Relaxed point defects in NdLuO3 (Pnma)

Each is one defect in a periodic cell, named by the atoms that it adds and removes. Nearby atoms may have rearranged, and its site needn't be the most stable one. Unless it was free, the lattice is the bulk crystal's, which may come from another functional.

Nd in place of one Lu atom (Lu15Nd17O48, charge -4), loosely relaxed in r2SCAN:
80
Lattice="0 0 11.4451 -5.9821 -8.3172 5.7226 5.9821 -8.3172 5.7226" pbc="T T T"
Nd -0.313 -2.216 2.91
O 1.103 -3.916 3.893
O -1.902 -3.654 4.74
O -0.311 -6.265 4.997
Nd 3.191 -6.003 5.748
Lu -0.064 -4.173 5.755
Nd 5.77 -8.22 5.937
Nd -2.615 -6.324 5.851
O 0.294 -2.085 6.35
O -3.912 -8.006 6.68
O 1.742 -7.613 6.861
O 1.745 -4.582 6.939
O -1.121 -7.91 7.536
O -1.228 -4.912 7.484
O -2.604 -10.462 7.778
O 3.243 -10.384 8.272
Lu 3.308 -8.165 8.431
Nd 0.411 -6.389 8.453
Lu -3.055 -8.378 8.626
O 5.503 -8.219 8.569
Nd -0.292 -1.878 8.588
Lu 2.936 -12.494 8.661
Nd -0.327 -10.24 8.697
O -3.43 -6.323 9.299
O 2.714 -6.122 9.349
O 1.117 -8.659 9.613
O 1.138 -11.773 9.702
O 1.167 -3.373 9.734
O -4.525 -9.338 9.861
O -1.872 -11.921 10.305
O -1.777 -8.961 10.322
O -0.501 -14.412 10.523
O -1.992 -3.787 10.467
O 3.895 -8.569 10.641
O -0.373 -6.216 10.654
Nd 2.592 -10.289 11.188
Lu -5.953 -8.326 11.183
Lu -0.01 -12.481 11.383
Nd -3.294 -10.471 11.399
Lu -0.036 -8.258 11.436
Lu 0.012 -4.159 11.389
Nd -2.677 -6.119 11.498
Nd 3.36 -6.378 11.575
O 0.313 -10.356 12.137
O 0.421 -2.197 12.221
O -4.163 -7.721 12.439
O 1.743 -13.207 12.536
O 1.76 -4.849 12.533
O 1.743 -7.791 12.582
O -1.236 -7.544 13.116
O -1.215 -12.691 13.211
O 4.885 -7.937 13.182
O -1.18 -4.587 13.234
O 3.294 -10.498 13.433
O -2.692 -10.287 13.637
Nd 0.186 -14.309 14.233
Lu -2.979 -8.219 14.246
Nd 0.376 -6.141 14.197
Lu 2.968 -12.48 14.28
Lu 2.95 -8.434 14.277
Lu -3.043 -12.388 14.404
Nd -0.368 -10.458 14.37
O 2.682 -6.345 14.904
O -3.371 -6.208 15.105
O 0.986 -12.117 15.231
O -4.87 -8.658 15.238
O 1.191 -9.008 15.42
O 4.239 -9.156 15.827
O -1.798 -8.755 16.013
O -1.794 -11.739 16.086
O -0.328 -14.5 16.508
Nd -3.379 -10.193 17.047
Lu 0.052 -8.345 17.146
Lu 0.018 -12.405 17.193
Nd 2.839 -10.274 17.315
O 0.412 -10.369 17.955
O 1.785 -13.056 18.341
O -1.217 -13.17 18.846
Nd 0.309 -14.697 19.856
Lu -2.968 -12.501 19.95

Nd in place of one Lu atom (Lu15Nd17O48, charge -3, atomic moments summing to 0.6 μB), loosely relaxed in r2SCAN:
80
Lattice="0 0 11.4451 -5.9821 -8.3172 5.7226 5.9821 -8.3172 5.7226" pbc="T T T"
Nd -0.279 -2.238 2.941
O 1.123 -3.902 3.919
O -1.867 -3.577 4.691
O -0.323 -6.262 4.991
Nd 3.181 -5.979 5.734
Nd -2.624 -6.327 5.837
Lu -0.066 -4.173 5.76
Nd 5.775 -8.209 5.934
O 0.3 -2.086 6.365
O -3.923 -7.999 6.675
O 1.745 -7.602 6.857
O 1.741 -4.581 6.944
O -1.113 -7.922 7.542
O -1.238 -4.92 7.468
O -2.618 -10.463 7.78
O 3.314 -10.365 8.088
Lu 3.258 -8.172 8.458
O 5.462 -8.245 8.481
Nd 0.402 -6.381 8.454
Lu 2.946 -12.465 8.646
Lu -3.05 -8.376 8.622
Lu -3.008 -4.183 8.551
Nd -0.286 -1.884 8.594
Nd -0.324 -10.235 8.69
O -3.436 -6.324 9.299
O 2.716 -6.134 9.344
O 1.133 -8.666 9.609
O 1.173 -11.733 9.716
O 1.162 -3.378 9.742
O -4.54 -9.305 9.866
O -1.866 -11.93 10.311
O -1.773 -8.965 10.315
O -0.479 -14.414 10.535
O -2.003 -3.794 10.468
O 3.9 -8.587 10.618
O -0.374 -6.218 10.658
Lu -5.956 -8.332 11.222
Nd 2.595 -10.286 11.251
Lu -0.002 -12.469 11.388
Nd -3.293 -10.466 11.393
Lu -0.038 -8.263 11.436
Lu 0.004 -4.163 11.398
Nd -2.681 -6.123 11.504
Nd 3.345 -6.382 11.576
O 0.31 -10.355 12.155
O 0.363 -2.181 12.224
O 1.754 -13.192 12.533
O -4.173 -7.707 12.459
O 1.758 -4.841 12.536
O 1.751 -7.809 12.586
O -1.231 -7.561 13.12
O -1.202 -12.706 13.225
O 4.884 -7.942 13.193
O -1.166 -4.602 13.245
O 3.31 -10.5 13.47
O -2.699 -10.29 13.636
Nd 0.196 -14.321 14.242
Lu -2.976 -8.22 14.25
Nd 0.366 -6.145 14.194
Lu 2.957 -8.421 14.29
Lu -3.044 -12.389 14.405
Nd -0.371 -10.46 14.385
O 2.675 -6.341 14.913
O -3.361 -6.185 15.084
O 1.012 -12.098 15.269
O -4.869 -8.658 15.266
O 1.22 -9.038 15.455
O 4.236 -9.148 15.854
O -1.799 -8.765 16.016
O -1.806 -11.743 16.092
O -0.341 -14.515 16.498
Nd -3.391 -10.197 17.046
Lu 0.048 -8.338 17.148
Lu -0.017 -12.426 17.198
Nd 2.782 -10.332 17.225
O 0.415 -10.382 17.937
O 1.794 -13.019 18.32
O -1.221 -13.19 18.853
Nd 0.316 -14.694 19.861
Lu -2.964 -12.502 19.952

Nd in place of one Lu atom (Lu15Nd17O48, charge -1, atomic moments summing to 0.5 μB), relaxed in r2SCAN:
80
Lattice="0 0 11.4451 -5.9821 -8.3172 5.7226 5.9821 -8.3172 5.7226" pbc="T T T"
Lu 2.981 -4.154 2.957
Nd -0.325 -1.981 2.972
O 1.207 -3.448 4.001
O -1.866 -3.78 4.677
O -0.343 -6.259 4.983
Lu -0.055 -8.326 5.737
Lu 0.078 -4.195 5.679
Nd 3.359 -6.44 5.844
Nd -2.616 -6.078 5.834
O 0.341 -2.114 6.395
O 1.797 -4.899 6.829
O 1.818 -7.927 6.851
O -4.148 -7.48 6.913
O -1.206 -7.594 7.433
O -1.1 -4.591 7.539
O 4.871 -7.949 7.581
O 3.345 -10.499 7.857
O -2.638 -10.314 7.984
Nd 0.356 -6.179 8.493
Lu 3.024 -4.24 8.521
Lu 2.976 -8.403 8.65
Lu -2.955 -8.229 8.57
Nd -0.296 -2.283 8.582
Nd -0.328 -10.502 8.702
O 2.661 -6.335 9.304
O -3.329 -6.15 9.378
O -4.877 -8.713 9.621
O 1.146 -3.787 9.632
O 1.158 -12.033 9.664
O 1.216 -9.056 9.764
O -1.775 -11.768 10.357
O 4.191 -9.029 10.366
O -1.817 -8.735 10.357
O -1.765 -3.442 10.362
O -0.391 -14.478 10.672
O -0.306 -6.262 10.716
Nd -3.323 -10.241 11.331
Nd 2.649 -10.541 11.37
Lu -0.035 -12.481 11.481
Lu 0.045 -8.352 11.454
Lu 5.947 -8.314 11.505
Nd 3.325 -6.16 11.539
Lu -0.008 -4.19 11.479
Nd -2.604 -6.382 11.58
O 0.344 -10.402 12.22
O 0.449 -2.194 12.259
O -3.992 -8 12.362
O 1.92 -12.821 12.508
O 1.899 -4.63 12.54
O 1.77 -7.637 12.585
O 4.636 -7.483 13.038
O -1.185 -13.227 13.164
O -1.19 -4.908 13.177
O -1.172 -7.932 13.272
O -2.706 -10.491 13.568
O 3.4 -10.334 13.582
Nd 0.315 -14.694 14.24
Nd 0.32 -6.394 14.214
Lu 3.024 -8.275 14.271
Lu -2.966 -4.242 14.28
Lu 2.976 -12.43 14.388
Nd -0.375 -10.308 14.434
Lu -3.132 -8.437 14.393
O -5.317 -8.539 14.728
O -3.358 -6.342 15.08
O 2.622 -6.189 15.09
O 1.093 -8.735 15.338
O 1.228 -11.734 15.474
O -1.776 -12.093 16.012
O -1.779 -9.056 16.043
O 3.946 -8.664 16.2
O -0.321 -14.571 16.451
Nd -5.787 -8.401 17.017
Nd 2.628 -10.292 17.097
Lu 0.071 -12.505 17.157
Nd -3.15 -10.67 17.226
O 0.308 -10.412 17.91
O 1.81 -13.203 18.295
O -1.145 -12.844 18.964
Nd 0.293 -14.496 19.939

One Nd vacancy (Lu16Nd15O48, charge -3), loosely relaxed in r2SCAN:
79
Lattice="0 0 11.4451 -5.9821 -8.3172 5.7226 5.9821 -8.3172 5.7226" pbc="T T T"
Nd -0.357 -2.145 2.996
O 1.17 -3.673 3.972
O -1.786 -3.586 4.574
O -0.365 -6.239 4.977
Lu -0.003 -8.324 5.764
Nd -2.636 -6.242 5.798
Lu -0.003 -4.153 5.761
Nd 3.344 -6.249 5.935
O 0.366 -2.099 6.474
O -3.954 -7.976 6.573
O 1.713 -7.676 6.926
O 1.721 -4.799 6.915
O 4.573 -7.807 7.251
O -1.19 -7.758 7.501
O -1.191 -4.721 7.497
O -2.67 -10.386 7.842
O 3.318 -10.421 7.849
Nd 0.3 -6.237 8.476
Lu -2.96 -12.467 8.594
Lu -3.11 -8.257 8.569
Lu 3.004 -8.315 8.594
Nd -0.374 -10.404 8.688
Nd -0.376 -2.07 8.686
O -3.18 -6.237 9.328
O 2.613 -6.237 9.37
O 1.152 -11.902 9.646
O -4.75 -9.082 9.741
O 1.175 -8.935 9.722
O 1.17 -3.546 9.716
O -1.769 -11.802 10.291
O 4.196 -8.945 10.317
O -1.834 -8.825 10.34
O -1.84 -3.655 10.344
O -0.334 -14.555 10.609
O -0.274 -6.238 10.763
Nd -3.295 -10.366 11.334
Nd 2.628 -10.48 11.35
Lu -5.961 -8.303 11.383
Lu 0.009 -16.568 11.474
Lu 0.009 -12.543 11.473
Lu 0.016 -8.34 11.457
Nd -2.6 -6.244 11.507
Nd 3.313 -6.243 11.532
Lu 0.016 -4.136 11.455
O 0.327 -10.409 12.221
O 0.331 -2.069 12.218
O 2.031 -12.817 12.29
O -4.099 -7.768 12.486
O 1.839 -7.751 12.562
O 1.846 -4.72 12.553
O -1.412 -12.996 12.97
O -1.125 -7.763 13.246
O -1.125 -4.714 13.243
O 4.884 -7.886 13.275
O -2.663 -10.377 13.574
O 3.309 -10.41 13.564
Nd 0.384 -6.238 14.223
Lu -2.979 -12.479 14.315
Lu 2.871 -12.537 14.289
Lu -3.015 -8.319 14.292
Lu 3.022 -8.325 14.318
Nd -0.354 -10.328 14.445
O -3.354 -6.237 15.021
O 2.7 -6.236 15.043
O -4.832 -8.889 15.366
O 1.174 -8.806 15.422
O 1.232 -11.713 15.467
O -1.789 -11.853 16.042
O 4.218 -8.993 16.01
O -1.783 -8.89 16.018
O -0.406 -14.556 16.819
Lu 0.02 -12.493 17.108
Nd 2.687 -10.416 17.053
Nd -3.351 -10.308 17.076
O 0.365 -10.38 17.92
O 1.886 -13.028 18.206
O -1.098 -12.911 18.999
Nd 0.328 -14.558 19.815
Lu 2.967 -12.476 20.014

One Nd vacancy (Lu16Nd15O48, charge -1), loosely relaxed in r2SCAN:
79
Lattice="0 0 11.4451 -5.9821 -8.3172 5.7226 5.9821 -8.3172 5.7226" pbc="T T T"
Nd -0.325 -2.201 3.037
O 1.153 -3.754 3.941
O -1.798 -3.564 4.578
O -0.352 -6.238 4.963
Nd 3.196 -6.244 5.629
Lu -0.004 -0.015 5.691
Lu -0.019 -8.303 5.762
Nd -2.653 -6.244 5.783
Lu -0.016 -4.173 5.76
O 0.365 -2.124 6.445
O -3.974 -7.943 6.599
O 1.773 -7.705 6.846
O 1.777 -4.77 6.841
O 4.692 -7.008 7.374
O -1.188 -7.757 7.501
O -1.187 -4.715 7.5
O 3.386 -10.322 7.82
O -2.682 -10.362 7.885
Nd 0.23 -6.236 8.526
Lu -2.951 -12.43 8.559
Lu 2.959 -12.442 8.572
Nd -0.369 -10.398 8.632
Lu 2.955 -8.272 8.581
Lu -3.117 -8.242 8.59
Lu 2.955 -4.202 8.581
Nd -0.369 -2.08 8.629
O 2.539 -6.236 9.349
O -3.128 -6.237 9.393
O 1.166 -11.861 9.725
O -4.773 -9.073 9.746
O 1.203 -8.892 9.677
O 1.2 -3.586 9.675
O -1.795 -8.927 10.294
O 4.191 -8.885 10.283
O -1.799 -3.548 10.299
O -0.311 -14.556 10.51
O -1.945 -12.084 10.523
O -0.256 -6.237 10.822
Nd -3.323 -10.395 11.323
Lu 0.033 -16.499 11.425
Lu 0.033 -12.613 11.425
Nd 2.616 -10.455 11.374
Lu -0.009 -8.39 11.445
Lu -0.01 -4.084 11.444
Nd 3.173 -6.241 11.484
Nd -2.598 -6.241 11.575
O 0.27 -10.481 12.222
O 0.271 -1.996 12.224
O 2.015 -12.845 12.314
O 1.894 -7.893 12.471
O -4.079 -7.812 12.473
O 1.903 -4.573 12.461
O -1.291 -13.783 13.094
O -1.13 -7.8 13.244
O -1.128 -4.68 13.243
O 5.029 -8.126 13.443
O -2.598 -10.472 13.543
O 3.298 -10.433 13.606
Nd 0.341 -6.241 14.216
Lu 2.865 -12.55 14.313
Lu -3.024 -8.352 14.298
Lu 3.03 -8.364 14.282
Nd -0.327 -10.272 14.482
O 2.709 -6.237 14.76
O -3.345 -6.236 14.965
O -4.821 -8.93 15.445
O 1.153 -8.722 15.389
O 1.209 -11.717 15.47
O -1.794 -11.908 16.008
O -1.796 -8.911 16.023
O 4.036 -8.706 16.247
Nd 2.656 -10.389 17.046
Lu -0.005 -12.46 17.138
Nd -3.365 -10.328 17.099
O -0.501 -14.555 17.174
O 0.364 -10.352 17.893
O 1.908 -12.978 18.189
O -0.953 -12.668 19.166
Nd 0.325 -14.557 19.71

One Nd vacancy (Lu16Nd15O48, charge -2, atomic moments summing to 0.9 μB), loosely relaxed in r2SCAN:
79
Lattice="0 0 11.4451 -5.9821 -8.3172 5.7226 5.9821 -8.3172 5.7226" pbc="T T T"
Nd -0.334 -2.135 2.999
O 1.174 -3.662 3.959
O -1.777 -3.537 4.555
O -0.374 -6.237 4.951
Lu -0.014 -8.321 5.741
Lu -0.013 -4.153 5.738
Nd -2.642 -6.242 5.808
Nd 3.309 -6.242 5.853
O 0.352 -2.109 6.466
O -3.961 -7.968 6.58
O 1.733 -7.687 6.876
O 1.742 -4.777 6.865
O 4.608 -7.738 7.28
O -1.203 -7.746 7.472
O -1.204 -4.729 7.468
O 3.342 -10.39 7.828
O -2.699 -10.377 7.876
Nd 0.262 -6.237 8.472
Lu -2.956 -12.463 8.591
Lu 2.954 -8.341 8.571
Lu -3.115 -8.249 8.573
Lu 2.958 -4.132 8.569
Nd -0.391 -10.419 8.677
Nd -0.393 -2.054 8.677
O -3.171 -6.236 9.342
O 2.595 -6.235 9.261
O 1.194 -11.85 9.688
O 1.176 -8.917 9.714
O 1.173 -3.565 9.709
O -4.779 -9.039 9.753
O -1.825 -8.838 10.322
O 4.153 -8.848 10.335
O -1.829 -3.64 10.325
O -1.816 -11.859 10.375
O -0.332 -14.555 10.595
O -0.245 -6.238 10.772
Nd -3.326 -10.342 11.311
Lu 0.038 -16.557 11.439
Lu 0.037 -12.554 11.44
Nd 2.626 -10.459 11.359
Lu 5.973 -8.327 11.437
Nd 3.2 -6.24 11.409
Lu 0.002 -4.119 11.45
Lu 0.001 -8.356 11.45
Nd -2.597 -6.243 11.519
O 0.317 -10.423 12.215
O 0.319 -2.054 12.215
O 2.022 -12.826 12.298
O -4.079 -7.794 12.469
O 1.86 -7.773 12.54
O 1.866 -4.696 12.534
O -1.376 -13.068 12.999
O -1.119 -7.773 13.246
O -1.123 -4.709 13.24
O 5.007 -8.076 13.44
O -2.64 -10.404 13.551
O 3.281 -10.417 13.595
Nd 0.377 -6.238 14.205
Lu 2.866 -12.542 14.291
Lu -3.009 -8.324 14.291
Lu 3.026 -8.33 14.312
Nd -0.333 -10.336 14.444
O -3.372 -6.236 15.005
O 2.713 -6.236 14.99
O -4.787 -8.943 15.41
O 1.178 -8.814 15.409
O 1.202 -11.753 15.476
O -1.775 -8.935 16.001
O -1.831 -11.944 16.06
O 4.169 -8.937 16.095
Nd 2.654 -10.443 17.031
O -0.487 -14.554 17.139
Nd -3.352 -10.324 17.087
Lu -0.009 -12.465 17.16
O 0.352 -10.367 17.912
O 1.908 -12.996 18.187
O -0.975 -12.717 19.162
Nd 0.317 -14.557 19.762
Lu 2.974 -12.469 20.012

One Nd vacancy (Lu16Nd15O48, charge +1), loosely relaxed in r2SCAN:
79
Lattice="0 0 11.4451 -5.9821 -8.3172 5.7226 5.9821 -8.3172 5.7226" pbc="T T T"
Nd -0.319 -2.183 3.016
O 1.184 -3.709 3.978
O -1.774 -3.582 4.582
O -0.327 -6.237 5.049
Lu -5.878 -8.227 5.71
Nd 3.252 -6.245 5.708
Lu 0.009 -8.292 5.791
Nd -2.628 -6.243 5.78
Lu 0.007 -4.183 5.789
Lu 0.028 -0.224 5.773
O -3.901 -7.997 6.584
O 0.359 -2.125 6.554
O 1.895 -7.782 6.803
O 1.912 -4.671 6.784
O 4.752 -7.439 7.438
O -1.105 -7.822 7.607
O -1.112 -4.674 7.595
O 3.384 -10.342 7.829
O -2.632 -10.415 7.867
Lu 2.951 -12.44 8.573
Lu -3.105 -8.244 8.617
Nd 0.262 -6.241 8.6
Lu 2.954 -8.306 8.651
Lu 2.952 -4.166 8.651
Nd -0.396 -10.276 8.791
Nd -0.397 -2.191 8.788
O -3.191 -6.238 9.399
O 2.629 -6.234 9.389
O 1.116 -11.884 9.644
O 1.184 -3.624 9.743
O -4.74 -9.099 9.792
O 1.191 -8.852 9.752
O -1.821 -8.925 10.345
O 4.241 -8.902 10.299
O -1.822 -3.554 10.345
O -1.782 -11.984 10.357
O -0.314 -14.555 10.641
O -0.316 -6.239 10.809
Nd -3.279 -10.493 11.324
Lu 0.103 -12.566 11.432
Nd 2.66 -10.479 11.394
Lu -0.031 -8.352 11.507
Lu -0.026 -4.126 11.503
Nd 3.2 -6.254 11.636
Nd -2.631 -6.239 11.594
O 0.313 -10.45 12.213
O 0.32 -2.03 12.211
O 2.085 -12.794 12.298
O -4.236 -7.687 12.553
O 1.768 -7.742 12.599
O 1.775 -4.744 12.589
O 4.756 -7.65 13.032
O -1.234 -13.355 13.157
O -1.191 -7.758 13.244
O -1.188 -4.713 13.243
O -2.6 -10.446 13.554
O 3.349 -10.385 13.591
O -0.528 -14.551 13.694
Nd 0.333 -6.239 14.238
Lu 2.878 -12.551 14.335
Lu -3.032 -8.349 14.296
Lu 3.02 -8.325 14.288
Nd -0.32 -10.291 14.464
O 2.678 -6.238 14.945
O -3.334 -6.234 15.026
O -4.869 -8.902 15.363
O 1.193 -8.782 15.437
O 1.242 -11.7 15.514
O -1.741 -11.875 16.017
O -1.773 -8.882 16.028
O 4.201 -8.81 16.085
Nd 2.703 -10.298 17.041
Nd -3.318 -10.297 17.118
Lu 0.024 -12.256 17.212
O 0.357 -10.356 17.998
O 1.751 -13.097 18.271
O -1.231 -13.161 18.738
Nd 0.336 -14.558 19.845
Lu -2.959 -12.472 20.005

One Nd vacancy (Lu16Nd15O48, charge +3), loosely relaxed in r2SCAN:
79
Lattice="0 0 11.4451 -5.9821 -8.3172 5.7226 5.9821 -8.3172 5.7226" pbc="T T T"
Nd -0.292 -2.147 3.022
O 1.207 -3.667 4.003
O -1.783 -3.492 4.677
O -0.3 -6.224 5.086
Lu -5.902 -8.251 5.692
Nd 3.226 -6.235 5.705
Lu 0.034 -8.311 5.793
Nd -2.578 -6.421 5.806
Lu -0.003 -4.151 5.804
Lu 0.067 -0.177 5.775
O -3.885 -8.199 6.463
O 0.412 -2.082 6.535
O 1.906 -7.8 6.801
O 1.889 -4.692 6.825
O 4.736 -7.46 7.415
O -1.161 -7.717 7.549
O -1.059 -4.561 7.676
O -2.62 -10.407 7.873
O 3.389 -10.326 7.944
O -3.68 -6.009 8.072
Lu -3.1 -8.364 8.473
Nd 0.312 -6.202 8.547
Lu 2.967 -8.241 8.648
Lu 2.98 -12.432 8.7
Lu 2.971 -4.159 8.652
Nd -0.348 -10.333 8.834
Nd -0.343 -2.156 8.754
O 2.602 -6.206 9.412
O 1.191 -8.844 9.749
O -4.725 -9.002 9.757
O 1.221 -3.561 9.778
O 1.23 -11.844 9.858
O -1.813 -8.922 10.264
O 4.228 -8.738 10.343
O -1.745 -11.989 10.372
O -1.85 -3.609 10.421
O -0.333 -14.555 10.658
O -0.442 -6.233 10.723
Nd -3.268 -10.473 11.31
Nd 2.659 -10.262 11.305
Lu 0.035 -12.572 11.488
Lu -0.058 -8.328 11.485
Lu 0.005 -4.135 11.506
Nd 3.233 -6.27 11.649
Nd -2.543 -6.147 11.868
O 0.353 -10.466 12.246
O 0.28 -2.057 12.216
O -4.197 -7.639 12.532
O 1.786 -7.786 12.552
O 1.781 -4.765 12.598
O 1.848 -13.346 12.712
O 4.78 -7.673 13.059
O -1.266 -13.402 13.184
O -1.224 -7.677 13.201
O -1.189 -4.726 13.274
O -2.567 -10.44 13.542
O 3.335 -10.38 13.524
O -0.575 -14.595 13.721
Lu -3.026 -8.375 14.297
Lu 3.023 -8.33 14.3
Nd 0.361 -6.254 14.293
Lu 2.977 -12.319 14.375
Nd -0.292 -10.313 14.495
O 2.687 -6.243 14.936
O -3.299 -6.247 15.018
O -4.897 -8.848 15.297
O 1.168 -8.739 15.413
O 1.299 -11.684 15.584
O -1.687 -11.886 16.007
O -1.764 -8.87 16.025
O 4.198 -8.869 16.074
Nd -3.323 -10.369 17.082
Nd 2.732 -10.302 17.163
Lu 0.045 -12.237 17.26
O 0.365 -10.335 18.048
O 1.773 -13.025 18.366
O -1.208 -13.155 18.772
Nd 0.343 -14.587 19.888
Lu -2.955 -12.483 20.006

One Nd vacancy (Lu16Nd15O48, atomic moments summing to 0.9 μB), loosely relaxed in r2SCAN:
79
Lattice="0 0 11.4451 -5.9821 -8.3172 5.7226 5.9821 -8.3172 5.7226" pbc="T T T"
Nd -0.34 -2.174 2.991
O 1.188 -3.714 3.968
O -1.738 -3.546 4.565
O -0.349 -6.251 5.035
Lu 0.002 -8.316 5.776
Nd -2.623 -6.288 5.808
Nd 3.307 -6.255 5.821
Lu 0.009 -4.197 5.782
Lu 0.038 -0.242 5.776
O -3.938 -8.013 6.61
O 0.357 -2.138 6.562
O 1.938 -4.625 6.788
O 1.748 -7.657 6.894
O 4.593 -7.708 7.262
O -1.167 -7.841 7.567
O -1.105 -4.736 7.582
O -2.638 -10.446 7.873
O 3.324 -10.391 7.855
Lu 2.954 -12.469 8.595
Lu -3.127 -8.273 8.625
Lu 3.015 -8.287 8.594
Nd 0.277 -6.33 8.568
Lu 2.899 -4.125 8.692
Nd -0.387 -10.293 8.799
Nd -0.405 -2.153 8.806
O -3.216 -6.257 9.387
O 2.65 -6.206 9.381
O 1.149 -11.855 9.664
O 1.156 -8.806 9.723
O -4.743 -9.134 9.806
O 1.195 -3.535 9.802
O -1.731 -11.958 10.318
O 4.22 -8.852 10.329
O -1.826 -3.616 10.349
O -1.831 -8.927 10.351
O -0.334 -14.557 10.635
O -0.312 -6.255 10.795
Nd -3.273 -10.537 11.324
Lu 0.146 -12.593 11.442
Nd 2.666 -10.469 11.373
Lu 0.038 -16.551 11.497
Lu -0.032 -8.357 11.506
Lu -0.01 -4.159 11.503
Nd 3.198 -6.295 11.63
Nd -2.626 -6.234 11.58
O 0.334 -10.446 12.212
O 0.32 -2.069 12.207
O 2.149 -12.786 12.259
O -4.235 -7.679 12.54
O 1.763 -7.756 12.61
O 1.776 -4.801 12.607
O 4.751 -7.688 13.043
O -1.247 -12.973 13.174
O -1.194 -7.738 13.237
O -1.178 -4.712 13.249
O -0.234 -13.886 13.553
O -2.621 -10.416 13.563
O 3.342 -10.409 13.578
Nd 0.343 -6.236 14.247
Lu 2.887 -12.564 14.31
Lu -3.034 -8.345 14.294
Lu 3.006 -8.343 14.308
Nd -0.332 -10.334 14.452
O 2.682 -6.275 15.032
O -3.343 -6.242 15.05
O -4.887 -8.852 15.338
O 1.25 -11.725 15.517
O 1.196 -8.834 15.456
O -1.739 -11.865 16.029
O -1.789 -8.886 16.025
O 4.234 -8.936 16.002
Nd 2.729 -10.36 17.049
Nd -3.339 -10.295 17.131
Lu 0.03 -12.265 17.221
O 0.367 -10.365 18.001
O 1.758 -13.105 18.28
O -1.232 -13.215 18.721
Nd 0.333 -14.606 19.868
Lu -2.945 -12.517 20.021

One Nd vacancy (Lu16Nd15O48, charge +2, atomic moments summing to 0.9 μB), loosely relaxed in r2SCAN:
79
Lattice="0 0 11.4451 -5.9821 -8.3172 5.7226 5.9821 -8.3172 5.7226" pbc="T T T"
Nd -0.313 -2.186 3.019
O 1.187 -3.71 3.979
O -1.767 -3.574 4.58
O -0.33 -6.239 5.053
Lu -5.878 -8.243 5.698
Nd 3.244 -6.236 5.679
Lu 0.011 -8.288 5.785
Nd -2.638 -6.238 5.775
Lu 0.01 -4.189 5.782
Lu 0.032 -0.223 5.774
O 0.359 -2.129 6.545
O -3.909 -7.995 6.586
O 1.907 -7.786 6.796
O 1.923 -4.664 6.78
O 4.783 -7.41 7.467
O -1.103 -7.833 7.606
O -1.104 -4.658 7.6
O 3.383 -10.338 7.836
O -2.635 -10.414 7.875
Lu 2.956 -12.438 8.573
Lu -3.11 -8.251 8.611
Lu 2.942 -8.309 8.65
Nd 0.256 -6.242 8.61
Lu 2.942 -4.162 8.651
Nd -0.398 -10.274 8.772
Nd -0.4 -2.193 8.772
O -3.186 -6.241 9.388
O 2.631 -6.234 9.373
O 1.123 -11.885 9.644
O 1.187 -8.84 9.749
O 1.182 -3.631 9.742
O -4.736 -9.095 9.794
O -1.818 -8.925 10.339
O 4.239 -8.882 10.297
O -1.818 -3.557 10.338
O -1.782 -12.004 10.36
O -0.313 -14.555 10.664
O -0.316 -6.239 10.819
Nd -3.28 -10.504 11.323
Lu 0.106 -12.549 11.421
Nd 2.668 -10.478 11.401
Lu -0.035 -8.354 11.506
Lu -0.029 -4.121 11.504
Nd -2.636 -6.235 11.594
Nd 3.179 -6.248 11.638
O 0.309 -10.449 12.207
O 0.317 -2.028 12.205
O 2.076 -12.797 12.304
O 1.763 -7.753 12.599
O -4.237 -7.687 12.559
O 1.763 -4.742 12.593
O 4.751 -7.653 13.028
O -1.2 -13.382 13.188
O -1.197 -7.759 13.235
O -1.195 -4.706 13.236
O -2.599 -10.447 13.56
O 3.344 -10.385 13.6
O -0.541 -14.553 13.734
Nd 0.329 -6.231 14.241
Lu 2.874 -12.549 14.33
Lu -3.026 -8.35 14.293
Lu 3.019 -8.323 14.285
Nd -0.314 -10.294 14.468
O 2.672 -6.241 14.936
O -3.331 -6.234 15.022
O -4.861 -8.897 15.363
O 1.196 -8.783 15.441
O 1.245 -11.707 15.514
O -1.738 -11.891 16.011
O -1.767 -8.888 16.023
O 4.195 -8.792 16.095
Nd 2.698 -10.303 17.042
Nd -3.307 -10.31 17.125
Lu 0.03 -12.256 17.215
O 0.357 -10.35 17.989
O 1.75 -13.097 18.28
O -1.234 -13.162 18.735
Nd 0.336 -14.559 19.85
Lu -2.962 -12.475 19.999
